Relaxed structures from a DFT study of the MnP-type NiSi(010) / Si-terminated fluorite NiSi2(111) junction

They can include metastable forms and reference structures, such as a clean host or a free molecule. Learned potentials proposed many of the starting structures, and made any amorphous part.

The stack (Ni92Si128), relaxed in r2SCAN under constraints:
220
Lattice="11.2829 0 0 -5.6415 10.0584 0 0 0 37" pbc="T T F"
Si -0.597 1.575 6.5
Si 5.045 1.575 6.5
Ni 2.83 2.436 6.5
Ni 8.471 2.436 6.5
Si 1.286 4.089 6.5
Si 6.928 4.089 6.5
Ni -2.141 4.951 6.5
Ni 3.501 4.951 6.5
Si -0.597 6.604 6.5
Si 5.045 6.604 6.5
Ni -2.811 7.465 6.5
Ni 2.83 7.465 6.5
Si -4.355 9.119 6.5
Si 1.286 9.119 6.5
Ni -2.141 9.98 6.5
Ni 3.501 9.98 6.5
Ni 0.009 0.001 8.178
Ni 5.651 0.001 8.178
Si 2.224 0.863 8.178
Si 7.865 0.863 8.178
Ni 0.68 2.516 8.178
Ni 6.321 2.516 8.178
Si -1.534 3.377 8.178
Si 4.107 3.377 8.178
Ni 0.009 5.03 8.178
Ni 5.651 5.03 8.178
Si 2.224 5.892 8.178
Si 7.865 5.892 8.178
Ni 0.68 7.545 8.178
Ni 6.321 7.545 8.178
Si -1.534 8.406 8.178
Si 4.107 8.406 8.178
Si -0.597 1.575 9.857
Si 5.045 1.575 9.857
Ni 2.83 2.436 9.857
Ni 8.471 2.436 9.857
Si 1.286 4.089 9.857
Si 6.928 4.089 9.857
Ni -2.141 4.951 9.857
Ni 3.501 4.951 9.857
Si -0.597 6.604 9.857
Si 5.045 6.604 9.857
Ni -2.811 7.465 9.857
Ni 2.83 7.465 9.857
Si -4.355 9.119 9.857
Si 1.286 9.119 9.857
Ni -2.141 9.98 9.857
Ni 3.501 9.98 9.857
Ni 0.017 0.002 11.54
Ni 5.645 0.004 11.526
Si 7.856 0.839 11.539
Si 2.233 0.877 11.539
Ni 6.318 2.511 11.535
Si -1.514 3.384 11.529
Ni 0.011 5.039 11.548
Ni 5.651 5.032 11.515
Si 2.186 5.874 11.515
Si 7.899 5.912 11.548
Ni 0.681 7.559 11.517
Ni 6.324 7.552 11.518
Si -1.507 8.381 11.527
Si 4.096 8.439 11.521
Ni 0.683 2.515 11.553
Si 4.083 3.377 11.555
Si 7.023 4.111 13.138
Si 4.962 6.617 13.128
Ni 2.769 7.48 13.126
Si -0.609 1.537 13.212
Si 5.009 1.567 13.194
Ni 8.503 2.416 13.163
Ni -2.071 4.964 13.233
Ni 3.437 4.971 13.211
Ni -2.731 7.481 13.24
Si -4.34 9.088 13.203
Ni -2.133 9.952 13.172
Ni 2.801 2.425 13.263
Si 1.236 4.112 13.284
Si -0.497 6.601 13.284
Si 1.228 9.108 13.253
Ni 3.45 9.963 13.256
Ni 6.345 2.552 14.749
Ni 5.708 5.031 14.723
Si 4.132 3.468 14.798
Si 7.899 6.028 14.824
Ni 6.165 7.494 14.805
Ni 5.637 0.043 14.91
Si 2.209 0.75 14.897
Ni 0.685 2.469 14.851
Si -1.513 3.348 14.893
Si 2.211 5.99 14.902
Si 4.001 8.34 14.889
Ni 5.665 9.973 14.879
Si 7.837 0.904 14.955
Ni 0.09 4.999 15.123
Ni 0.62 7.58 15.051
Si -1.591 8.425 15.053
Si 4.589 6.253 16.25
Ni 2.845 2.432 16.266
Si -4.12 8.782 16.342
Si -0.664 1.498 16.406
Si 4.992 1.615 16.448
Si 7.084 4.08 16.358
Ni -2.152 4.995 16.384
Ni 3.516 9.891 16.424
Ni 8.512 2.436 16.604
Ni -2.151 9.976 16.61
Si -0.627 6.607 16.748
Ni 2.707 7.397 16.671
Si 1.277 9.242 16.672
Si 1.061 3.671 16.848
Ni 4.931 3.951 16.942
Ni 6.84 6.312 16.892
Si 6.624 2.323 18.183
Si 1.283 5.881 18.26
Si -0.787 9.117 18.266
Si -2.656 5.79 18.434
Si -0.731 2.496 18.482
Si 3.048 2.504 18.458
Si 5.014 5.746 18.548
Si 3.085 9.06 18.466
Si -4.455 9.14 18.577
Ni 6.78 0.105 19.127
Ni -0.693 6.924 19.105
Ni 10.566 0.225 19.193
Ni 3.077 0.252 19.239
Ni 8.639 3.519 19.156
Ni 1.124 3.671 19.203
Ni 3.076 6.895 19.25
Ni 6.844 6.904 19.338
Ni 4.941 3.546 19.351
Si 8.638 1.308 19.895
Si 1.167 1.39 19.901
Si -0.767 4.736 19.938
Si -2.553 8.072 19.927
Si 4.966 1.319 19.96
Si 3.044 4.701 19.976
Si 6.829 4.672 20.009
Si 1.171 8.011 19.974
Si 4.948 8.056 19.951
Si 3.073 0.242 21.508
Si 6.794 0.207 21.456
Si 10.565 0.229 21.488
Si 8.671 3.545 21.465
Si 1.154 3.614 21.507
Si -0.704 6.93 21.467
Si 3.046 6.935 21.529
Si 4.938 3.572 21.579
Si 6.827 6.916 21.573
Ni 8.678 1.338 22.273
Ni 1.168 1.379 22.262
Ni 4.945 1.353 22.316
Ni -0.744 4.719 22.282
Ni 3.041 4.726 22.316
Ni 6.829 4.702 22.335
Ni -2.57 8.077 22.279
Ni 1.163 8.066 22.305
Ni 4.934 8.074 22.297
Si -0.724 2.495 23.056
Si 3.048 2.499 23.064
Si 6.822 2.487 23.081
Si 1.153 5.847 23.075
Si -2.59 5.866 23.084
Si 4.934 5.854 23.068
Si -4.465 9.22 23.051
Si -0.708 9.209 23.081
Si 3.05 9.2 23.071
Si 1.171 1.374 24.626
Si 4.932 1.374 24.626
Si 8.693 1.374 24.626
Si -0.71 4.727 24.626
Si 3.051 4.727 24.626
Si 6.812 4.727 24.626
Si -2.59 8.08 24.626
Si 1.171 8.08 24.626
Si 4.932 8.08 24.626
Ni -0.71 2.514 25.399
Ni 3.051 2.514 25.399
Ni 6.812 2.514 25.399
Ni -2.59 5.867 25.399
Ni 1.171 5.867 25.399
Ni 4.932 5.867 25.399
Ni -4.47 9.22 25.399
Ni -0.71 9.22 25.399
Ni 3.051 9.22 25.399
Si 3.051 0.301 26.173
Si 6.812 0.301 26.173
Si 10.573 0.301 26.173
Si 1.171 3.654 26.173
Si 4.932 3.654 26.173
Si 8.693 3.654 26.173
Si -0.71 7.007 26.173
Si 3.051 7.007 26.173
Si 6.812 7.007 26.173
Si -0.71 2.543 27.73
Si 3.051 2.543 27.73
Si 6.812 2.543 27.73
Si -2.59 5.896 27.73
Si 1.171 5.896 27.73
Si 4.932 5.896 27.73
Si -4.47 9.249 27.73
Si -0.71 9.249 27.73
Si 3.051 9.249 27.73
Ni 3.051 0.33 28.504
Ni 6.812 0.33 28.504
Ni 10.573 0.33 28.504
Ni 1.171 3.683 28.504
Ni 4.932 3.683 28.504
Ni 8.693 3.683 28.504
Ni -0.71 7.036 28.504
Ni 3.051 7.036 28.504
Ni 6.812 7.036 28.504
Si 1.171 1.47 29.277
Si 4.932 1.47 29.277
Si 8.693 1.47 29.277
Si -0.71 4.823 29.277
Si 3.051 4.823 29.277
Si 6.812 4.823 29.277
Si -2.59 8.175 29.277
Si 1.171 8.175 29.277
Si 4.932 8.175 29.277

The stack (Ni92Si128), relaxed in r2SCAN under constraints:
220
Lattice="11.2829 0 0 -5.6415 10.0584 0 0 0 37" pbc="T T F"
Si -0.597 1.575 6.5
Si 5.045 1.575 6.5
Ni 2.83 2.436 6.5
Ni 8.471 2.436 6.5
Si 1.286 4.089 6.5
Si 6.928 4.089 6.5
Ni -2.141 4.951 6.5
Ni 3.501 4.951 6.5
Si -0.597 6.604 6.5
Si 5.045 6.604 6.5
Ni -2.811 7.465 6.5
Ni 2.83 7.465 6.5
Si -4.355 9.119 6.5
Si 1.286 9.119 6.5
Ni -2.141 9.98 6.5
Ni 3.501 9.98 6.5
Ni 0.009 0.001 8.178
Ni 5.651 0.001 8.178
Si 2.224 0.863 8.178
Si 7.865 0.863 8.178
Ni 0.68 2.516 8.178
Ni 6.321 2.516 8.178
Si -1.534 3.377 8.178
Si 4.107 3.377 8.178
Ni 0.009 5.03 8.178
Ni 5.651 5.03 8.178
Si 2.224 5.892 8.178
Si 7.865 5.892 8.178
Ni 0.68 7.545 8.178
Ni 6.321 7.545 8.178
Si -1.534 8.406 8.178
Si 4.107 8.406 8.178
Si -0.597 1.575 9.857
Si 5.045 1.575 9.857
Ni 2.83 2.436 9.857
Ni 8.471 2.436 9.857
Si 1.286 4.089 9.857
Si 6.928 4.089 9.857
Ni -2.141 4.951 9.857
Ni 3.501 4.951 9.857
Si -0.597 6.604 9.857
Si 5.045 6.604 9.857
Ni -2.811 7.465 9.857
Ni 2.83 7.465 9.857
Si -4.355 9.119 9.857
Si 1.286 9.119 9.857
Ni -2.141 9.98 9.857
Ni 3.501 9.98 9.857
Si 7.868 0.838 11.545
Si 2.226 0.867 11.537
Ni 0.689 2.518 11.547
Ni 6.319 2.502 11.526
Si -1.504 3.377 11.518
Ni 0.017 5.043 11.542
Ni 5.646 5.035 11.52
Si 2.2 5.878 11.528
Si 7.878 5.906 11.53
Ni 0.681 7.554 11.532
Ni 6.317 7.551 11.526
Si -1.509 8.378 11.525
Si 4.091 8.434 11.532
Ni -5.627 10.057 11.542
Ni 0.008 10.054 11.529
Si 4.084 3.38 11.55
Si 7.007 4.086 13.122
Si -0.599 1.563 13.206
Si 5.002 1.561 13.181
Ni 2.797 2.429 13.244
Ni 8.512 2.422 13.165
Ni -2.085 4.957 13.183
Ni 3.456 4.971 13.227
Si 4.997 6.625 13.169
Ni -2.757 7.457 13.214
Ni 2.792 7.471 13.168
Si -4.345 9.079 13.208
Si 1.259 9.112 13.243
Ni -2.139 9.939 13.177
Si 1.248 4.132 13.283
Si -0.51 6.58 13.285
Ni 3.473 9.967 13.266
Ni 6.332 2.536 14.741
Ni 5.701 5.01 14.72
Si 4.124 3.444 14.802
Si 7.881 5.92 14.817
Ni 5.632 10.009 14.844
Ni 5.644 0.035 14.894
Si 2.222 0.778 14.884
Si 7.826 0.905 14.932
Ni 0.7 2.494 14.852
Si -1.492 3.386 14.88
Ni 6.219 7.478 14.896
Si 4.034 8.332 14.921
Si 2.281 5.98 14.967
Ni 0.662 7.57 15.009
Si -1.535 8.419 14.971
Ni 0.125 5.021 15.148
Ni 2.854 2.43 16.297
Si 7.076 4.11 16.326
Si 4.713 6.285 16.301
Si -0.67 1.541 16.418
Si -4.293 9.047 16.37
Ni 3.506 9.924 16.404
Si 4.993 1.593 16.459
Ni 8.495 2.444 16.545
Ni -2.15 4.943 16.455
Ni -2.846 7.347 16.484
Si 1.288 9.221 16.645
Ni -2.139 9.944 16.611
Si -0.628 6.642 16.727
Ni 2.753 7.422 16.705
Si 1.085 3.718 16.843
Ni 4.95 3.946 16.937
Si 6.637 2.412 18.138
Si 1.368 6.035 18.265
Si -0.685 9.256 18.289
Si -2.55 5.96 18.438
Si -0.658 2.642 18.467
Si 3.138 2.695 18.469
Si 3.146 9.212 18.485
Si 5.051 5.914 18.564
Si -4.377 9.341 18.608
Ni 8.72 3.689 19.107
Ni -0.586 7.05 19.132
Ni 6.855 0.272 19.173
Ni 3.162 0.432 19.231
Ni 10.632 0.4 19.228
Ni 1.202 3.83 19.19
Ni 3.14 7.057 19.295
Ni 6.943 7.086 19.277
Ni 5.032 3.713 19.354
Si 8.706 1.486 19.893
Si 1.245 1.56 19.912
Si -0.691 4.886 19.942
Si -2.456 8.24 19.916
Si 5.034 8.217 19.936
Si 5.043 1.488 19.975
Si 3.122 4.862 19.975
Si 6.914 4.862 19.961
Si 1.246 8.169 19.992
Si 8.746 3.715 21.433
Si 3.153 0.405 21.505
Si 6.871 0.374 21.477
Si 10.638 0.4 21.503
Si 1.23 3.773 21.504
Si -0.615 7.085 21.482
Si 6.91 7.084 21.54
Si 5.021 3.735 21.577
Si 3.118 7.099 21.553
Ni 1.25 1.54 22.266
Ni 5.02 1.519 22.322
Ni 8.754 1.518 22.273
Ni -0.666 4.871 22.285
Ni 3.121 4.881 22.312
Ni 6.911 4.877 22.312
Ni -2.489 8.237 22.271
Ni 1.243 8.233 22.322
Ni 5.02 8.236 22.287
Si -4.381 9.377 23.048
Si -0.645 2.655 23.059
Si 3.127 2.662 23.067
Si 6.899 2.661 23.074
Si -2.511 6.028 23.079
Si 1.232 6.007 23.072
Si 5.017 6.017 23.061
Si -0.63 9.372 23.081
Si 3.134 9.367 23.066
Si 1.25 1.533 24.624
Si 5.011 1.533 24.624
Si 8.772 1.533 24.624
Si -0.63 4.886 24.624
Si 3.131 4.886 24.624
Si 6.892 4.886 24.624
Si -2.511 8.238 24.624
Si 1.25 8.238 24.624
Si 5.011 8.238 24.624
Ni -0.63 2.672 25.397
Ni 3.131 2.672 25.397
Ni 6.892 2.672 25.397
Ni -2.511 6.025 25.397
Ni 1.25 6.025 25.397
Ni 5.011 6.025 25.397
Ni -4.391 9.378 25.397
Ni -0.63 9.378 25.397
Ni 3.131 9.378 25.397
Si 3.131 0.459 26.171
Si 6.892 0.459 26.171
Si 10.653 0.459 26.171
Si 1.25 3.812 26.171
Si 5.011 3.812 26.171
Si 8.772 3.812 26.171
Si -0.63 7.165 26.171
Si 3.131 7.165 26.171
Si 6.892 7.165 26.171
Si -0.63 2.702 27.728
Si 3.131 2.702 27.728
Si 6.892 2.702 27.728
Si -2.511 6.054 27.728
Si 1.25 6.054 27.728
Si 5.011 6.054 27.728
Si -4.391 9.407 27.728
Si -0.63 9.407 27.728
Si 3.131 9.407 27.728
Ni 3.131 0.489 28.502
Ni 6.892 0.489 28.502
Ni 10.653 0.489 28.502
Ni 1.25 3.841 28.502
Ni 5.011 3.841 28.502
Ni 8.772 3.841 28.502
Ni -0.63 7.194 28.502
Ni 3.131 7.194 28.502
Ni 6.892 7.194 28.502
Si 1.25 1.628 29.275
Si 5.011 1.628 29.275
Si 8.772 1.628 29.275
Si -0.63 4.981 29.275
Si 3.131 4.981 29.275
Si 6.892 4.981 29.275
Si -2.511 8.334 29.275
Si 1.25 8.334 29.275
Si 5.011 8.334 29.275

The stack (Ni92Si128), relaxed in r2SCAN under constraints:
220
Lattice="11.2829 0 0 -5.6415 10.0584 0 0 0 37" pbc="T T F"
Si -0.597 1.575 6.5
Si 5.045 1.575 6.5
Ni 2.83 2.436 6.5
Ni 8.471 2.436 6.5
Si 1.286 4.089 6.5
Si 6.928 4.089 6.5
Ni -2.141 4.951 6.5
Ni 3.501 4.951 6.5
Si -0.597 6.604 6.5
Si 5.045 6.604 6.5
Ni -2.811 7.465 6.5
Ni 2.83 7.465 6.5
Si -4.355 9.119 6.5
Si 1.286 9.119 6.5
Ni -2.141 9.98 6.5
Ni 3.501 9.98 6.5
Ni 0.009 0.001 8.178
Ni 5.651 0.001 8.178
Si 2.224 0.863 8.178
Si 7.865 0.863 8.178
Ni 0.68 2.516 8.178
Ni 6.321 2.516 8.178
Si -1.534 3.377 8.178
Si 4.107 3.377 8.178
Ni 0.009 5.03 8.178
Ni 5.651 5.03 8.178
Si 2.224 5.892 8.178
Si 7.865 5.892 8.178
Ni 0.68 7.545 8.178
Ni 6.321 7.545 8.178
Si -1.534 8.406 8.178
Si 4.107 8.406 8.178
Si -0.597 1.575 9.857
Si 5.045 1.575 9.857
Ni 2.83 2.436 9.857
Ni 8.471 2.436 9.857
Si 1.286 4.089 9.857
Si 6.928 4.089 9.857
Ni -2.141 4.951 9.857
Ni 3.501 4.951 9.857
Si -0.597 6.604 9.857
Si 5.045 6.604 9.857
Ni -2.811 7.465 9.857
Ni 2.83 7.465 9.857
Si -4.355 9.119 9.857
Si 1.286 9.119 9.857
Ni -2.141 9.98 9.857
Ni 3.501 9.98 9.857
Ni 5.652 0.037 11.547
Si 7.838 0.857 11.52
Ni 0.687 2.508 11.534
Ni 6.309 2.536 11.536
Si -1.522 3.387 11.503
Ni 0.018 5.029 11.527
Ni 5.642 5.033 11.541
Si 2.217 5.885 11.521
Si 7.842 5.861 11.527
Ni 6.318 7.538 11.504
Ni 0.69 7.557 11.531
Si -1.505 8.439 11.514
Si 4.099 8.409 11.542
Ni -5.625 10.05 11.525
Si 2.264 0.883 11.574
Si 4.105 3.352 11.562
Si -0.661 1.557 13.147
Ni 8.444 2.444 13.111
Ni -2.779 7.449 13.115
Si 1.301 4.052 13.198
Ni -2.156 4.942 13.191
Ni 3.498 4.942 13.189
Si -0.606 6.593 13.169
Si 5.041 6.602 13.222
Ni 2.793 7.448 13.181
Si -4.323 9.056 13.168
Si 1.269 9.187 13.241
Ni -2.093 9.999 13.249
Ni 3.443 9.994 13.239
Si 5.106 1.642 13.316
Ni 2.891 2.458 13.318
Si 6.924 4.077 13.252
Si 2.134 0.835 14.819
Ni 0.559 2.447 14.778
Ni -0.053 4.957 14.768
Ni 0.715 7.55 14.763
Si -1.442 8.36 14.819
Si 4.019 8.419 14.807
Ni 5.645 10.003 14.752
Si 7.864 1.025 14.948
Si -1.633 3.302 14.871
Ni 5.815 5.085 14.936
Si 2.164 5.784 14.916
Si -3.302 6.038 14.935
Ni 5.74 0.106 14.997
Ni 6.233 7.529 14.956
Ni 6.212 2.624 15.134
Si 4.021 3.744 15.146
Ni 2.635 2.451 16.309
Ni 2.696 7.493 16.348
Ni -2.083 9.931 16.277
Si 10.163 1.026 16.39
Si 4.676 6.361 16.39
Si -4.144 9.033 16.371
Ni -1.997 4.928 16.489
Si -0.368 6.516 16.471
Si 0.763 3.84 16.572
Si 4.778 1.683 16.705
Ni 8.446 2.449 16.665
Si 7.072 4.34 16.716
Ni -2.485 7.457 16.669
Si 0.968 8.902 16.693
Ni 4.87 8.811 16.899
Ni 2.772 4.918 16.958
Si -0.835 2.696 18.223
Si 3.036 9.311 18.233
Si 6.679 2.544 18.301
Si 1.096 5.992 18.324
Si -0.99 9.312 18.255
Si -2.775 5.961 18.418
Si 2.854 2.751 18.494
Si 4.73 5.956 18.644
Si -4.706 9.387 18.606
Ni 4.794 1.516 19.131
Ni 8.531 1.49 19.136
Ni 6.636 4.763 19.133
Ni 1.014 8.301 19.098
Ni -0.885 4.849 19.212
Ni -2.759 8.164 19.225
Ni 0.998 1.547 19.288
Ni 2.872 4.893 19.429
Ni 4.775 8.203 19.359
Si 2.893 0.368 19.904
Si 6.653 0.386 19.921
Si 8.55 3.692 19.925
Si 6.66 7.024 19.947
Si -0.836 7.074 19.906
Si 10.39 0.411 19.965
Si 0.972 3.733 20.004
Si 4.763 3.694 19.966
Si 2.847 7.139 19.956
Si 1.001 8.221 21.438
Si 0.992 1.502 21.54
Si 4.782 1.474 21.463
Si 8.523 1.489 21.451
Si -0.87 4.833 21.493
Si 6.653 4.806 21.476
Si -2.743 8.171 21.497
Si 2.873 4.838 21.626
Si 4.759 8.192 21.585
Ni 2.896 0.34 22.271
Ni 6.649 0.356 22.286
Ni 10.394 0.36 22.316
Ni 0.987 3.698 22.346
Ni 4.775 3.681 22.307
Ni 8.532 3.696 22.285
Ni 6.654 7.024 22.297
Ni -0.854 7.051 22.274
Ni 2.858 7.079 22.314
Si 2.887 2.548 23.066
Si -0.885 2.562 23.083
Si 6.654 2.559 23.072
Si -2.741 5.913 23.064
Si 1 5.917 23.083
Si 4.762 5.912 23.061
Si -4.63 9.261 23.053
Si -0.869 9.265 23.066
Si 2.876 9.279 23.079
Si 2.897 0.329 24.627
Si 6.658 0.329 24.627
Si 10.419 0.329 24.627
Si 1.017 3.681 24.627
Si 4.778 3.681 24.627
Si 8.539 3.681 24.627
Si -0.863 7.034 24.627
Si 2.897 7.034 24.627
Si 6.658 7.034 24.627
Ni -0.863 2.542 25.4
Ni 2.897 2.542 25.4
Ni 6.658 2.542 25.4
Ni -2.744 5.895 25.4
Ni 1.017 5.895 25.4
Ni 4.778 5.895 25.4
Ni -4.624 9.247 25.4
Ni -0.863 9.247 25.4
Ni 2.897 9.247 25.4
Si 1.017 1.402 26.174
Si 4.778 1.402 26.174
Si 8.539 1.402 26.174
Si -0.863 4.755 26.174
Si 2.897 4.755 26.174
Si 6.658 4.755 26.174
Si -2.744 8.108 26.174
Si 1.017 8.108 26.174
Si 4.778 8.108 26.174
Si -0.863 2.513 27.731
Si 2.897 2.513 27.731
Si 6.658 2.513 27.731
Si -2.744 5.865 27.731
Si 1.017 5.865 27.731
Si 4.778 5.865 27.731
Si -4.624 9.218 27.731
Si -0.863 9.218 27.731
Si 2.897 9.218 27.731
Ni 1.017 1.373 28.505
Ni 4.778 1.373 28.505
Ni 8.539 1.373 28.505
Ni -0.863 4.726 28.505
Ni 2.897 4.726 28.505
Ni 6.658 4.726 28.505
Ni -2.744 8.078 28.505
Ni 1.017 8.078 28.505
Ni 4.778 8.078 28.505
Si 2.897 0.233 29.278
Si 6.658 0.233 29.278
Si 10.419 0.233 29.278
Si 1.017 3.586 29.278
Si 4.778 3.586 29.278
Si 8.539 3.586 29.278
Si -0.863 6.939 29.278
Si 2.897 6.939 29.278
Si 6.658 6.939 29.278

The stack (Ni93Si129), relaxed in r2SCAN under constraints:
222
Lattice="11.2829 0 0 -5.6415 10.0584 0 0 0 37" pbc="T T F"
Si -0.597 1.575 6.5
Si 5.045 1.575 6.5
Ni 2.83 2.436 6.5
Ni 8.471 2.436 6.5
Si 1.286 4.089 6.5
Si 6.928 4.089 6.5
Ni -2.141 4.951 6.5
Ni 3.501 4.951 6.5
Si -0.597 6.604 6.5
Si 5.045 6.604 6.5
Ni -2.811 7.465 6.5
Ni 2.83 7.465 6.5
Si -4.355 9.119 6.5
Si 1.286 9.119 6.5
Ni -2.141 9.98 6.5
Ni 3.501 9.98 6.5
Ni 0.009 0.001 8.178
Ni 5.651 0.001 8.178
Si 2.224 0.863 8.178
Si 7.865 0.863 8.178
Ni 0.68 2.516 8.178
Ni 6.321 2.516 8.178
Si -1.534 3.377 8.178
Si 4.107 3.377 8.178
Ni 0.009 5.03 8.178
Ni 5.651 5.03 8.178
Si 2.224 5.892 8.178
Si 7.865 5.892 8.178
Ni 0.68 7.545 8.178
Ni 6.321 7.545 8.178
Si -1.534 8.406 8.178
Si 4.107 8.406 8.178
Si -0.597 1.575 9.857
Si 5.045 1.575 9.857
Ni 2.83 2.436 9.857
Ni 8.471 2.436 9.857
Si 1.286 4.089 9.857
Si 6.928 4.089 9.857
Ni -2.141 4.951 9.857
Ni 3.501 4.951 9.857
Si -0.597 6.604 9.857
Si 5.045 6.604 9.857
Ni -2.811 7.465 9.857
Ni 2.83 7.465 9.857
Si -4.355 9.119 9.857
Si 1.286 9.119 9.857
Ni -2.141 9.98 9.857
Ni 3.501 9.98 9.857
Ni 11.271 0.002 11.5
Si 2.179 0.864 11.488
Ni 0.675 2.535 11.523
Ni 6.327 2.502 11.511
Si -1.517 3.396 11.517
Si 4.108 3.377 11.547
Ni 5.657 5.023 11.522
Ni 0.012 5.059 11.537
Si 2.22 5.892 11.545
Ni 0.687 7.564 11.542
Si 4.082 8.424 11.541
Ni 0.015 10.056 11.52
Si 7.877 0.836 11.557
Si 7.891 5.922 11.571
Ni 6.302 7.535 11.553
Si -1.529 8.385 11.551
Ni -2.191 9.975 13.109
Si 5.043 1.494 13.21
Si -0.59 1.567 13.184
Ni 2.81 2.411 13.17
Ni 8.505 2.425 13.166
Si 6.917 4.013 13.185
Si 1.274 4.131 13.215
Ni -2.093 4.956 13.206
Si 4.985 6.553 13.184
Ni 2.817 7.473 13.201
Si -4.352 9.127 13.162
Si 1.304 9.134 13.246
Ni 3.442 4.931 13.264
Si -0.547 6.697 13.283
Ni -2.746 7.513 13.314
Ni 3.505 9.987 13.268
Si 7.786 5.842 14.7
Ni 6.289 7.518 14.743
Ni 0.743 2.521 14.775
Ni 5.621 4.938 14.839
Ni -5.615 10.033 14.817
Si 2.243 0.764 14.896
Ni 6.181 2.483 14.87
Si -1.439 3.325 14.864
Si 4.02 3.281 14.893
Ni -0.009 5.122 14.874
Si 2.135 6.004 14.933
Si 4.071 8.394 14.92
Ni 6.02 0.053 15.048
Si -1.484 8.83 15.048
Si 8.092 1.218 15.119
Ni 0.644 7.658 15.079
Ni -2.846 7.503 16.248
Ni -2.157 4.997 16.257
Si 4.726 1.192 16.417
Si 7.291 3.657 16.408
Ni 3.369 4.876 16.382
Si 4.922 6.491 16.371
Ni 9.422 0.017 16.511
Ni 2.646 2.345 16.507
Si -0.068 1.497 16.602
Si 1.206 4.081 16.567
Si -4.776 8.917 16.611
Si -0.698 6.666 16.715
Ni 2.908 7.461 16.684
Si 1.625 9.373 16.805
Ni 9.227 2.571 16.955
Ni -2.727 9.889 16.971
Ni 5.134 3.325 17.108
Si 7.076 6.06 17.212
Si -0.696 4.249 18.155
Si 1.406 0.965 18.453
Si 3.346 4.219 18.53
Si 1.381 7.581 18.45
Si -2.476 7.765 18.487
Si 5.191 7.775 18.461
Si 8.853 0.916 18.555
Si 5.056 0.975 18.704
Si 6.917 4.172 18.753
Ni -0.533 6.52 19.133
Ni 3.281 6.539 19.25
Ni 1.292 9.81 19.249
Ni 1.37 3.21 19.262
Ni 8.859 3.122 19.411
Ni 7.006 6.501 19.437
Ni 5.093 9.895 19.409
Ni -2.448 9.867 19.473
Ni 5.101 3.132 19.571
Si -2.361 5.358 20.046
Si 1.353 5.389 19.977
Si 3.222 8.731 20.042
Si 7.003 1.936 20.128
Si -0.493 2.046 20.061
Si 3.174 2.029 20.109
Si 5.086 5.396 20.127
Si -4.324 8.726 20.133
Si -0.558 8.689 20.053
Si -0.53 6.476 21.524
Si 1.328 3.153 21.581
Si 3.224 6.5 21.566
Si 1.331 9.812 21.603
Si 8.886 3.109 21.66
Si 6.989 6.479 21.695
Si -2.435 9.833 21.706
Si 5.106 9.847 21.659
Si 5.095 3.124 21.775
Ni -0.517 1.993 22.442
Ni -2.39 5.34 22.42
Ni 1.346 5.366 22.371
Ni -0.539 8.674 22.414
Ni 3.214 8.698 22.409
Ni 3.191 2.002 22.456
Ni 6.992 1.96 22.459
Ni 5.088 5.365 22.463
Ni -4.312 8.687 22.468
Si 1.336 0.847 23.22
Si 5.094 0.837 23.197
Si 8.877 0.849 23.204
Si -0.519 4.21 23.198
Si 3.202 4.22 23.205
Si 6.997 4.205 23.19
Si -2.412 7.547 23.202
Si 1.341 7.555 23.2
Si 5.085 7.567 23.211
Si -0.54 1.97 24.761
Si 3.221 1.97 24.761
Si 6.982 1.97 24.761
Si -2.42 5.323 24.761
Si 1.341 5.323 24.761
Si 5.102 5.323 24.761
Si -4.301 8.675 24.761
Si -0.54 8.675 24.761
Si 3.221 8.675 24.761
Ni 1.341 0.83 25.534
Ni 5.102 0.83 25.534
Ni 8.863 0.83 25.534
Ni -0.54 4.183 25.534
Ni 3.221 4.183 25.534
Ni 6.982 4.183 25.534
Ni -2.42 7.536 25.534
Ni 1.341 7.536 25.534
Ni 5.102 7.536 25.534
Si 1.341 3.043 26.308
Si 5.102 3.043 26.308
Si 8.863 3.043 26.308
Si -0.54 6.396 26.308
Si 3.221 6.396 26.308
Si 6.982 6.396 26.308
Si -2.42 9.749 26.308
Si 1.341 9.749 26.308
Si 5.102 9.749 26.308
Si 1.341 0.801 27.865
Si 5.102 0.801 27.865
Si 8.863 0.801 27.865
Si -0.54 4.154 27.865
Si 3.221 4.154 27.865
Si 6.982 4.154 27.865
Si -2.42 7.507 27.865
Si 1.341 7.507 27.865
Si 5.102 7.507 27.865
Ni 1.341 3.014 28.639
Ni 5.102 3.014 28.639
Ni 8.863 3.014 28.639
Ni -0.54 6.367 28.639
Ni 3.221 6.367 28.639
Ni 6.982 6.367 28.639
Ni -2.42 9.72 28.639
Ni 1.341 9.72 28.639
Ni 5.102 9.72 28.639
Si -0.54 1.874 29.412
Si 3.221 1.874 29.412
Si 6.982 1.874 29.412
Si -2.42 5.227 29.412
Si 1.341 5.227 29.412
Si 5.102 5.227 29.412
Si -4.301 8.58 29.412
Si -0.54 8.58 29.412
Si 3.221 8.58 29.412
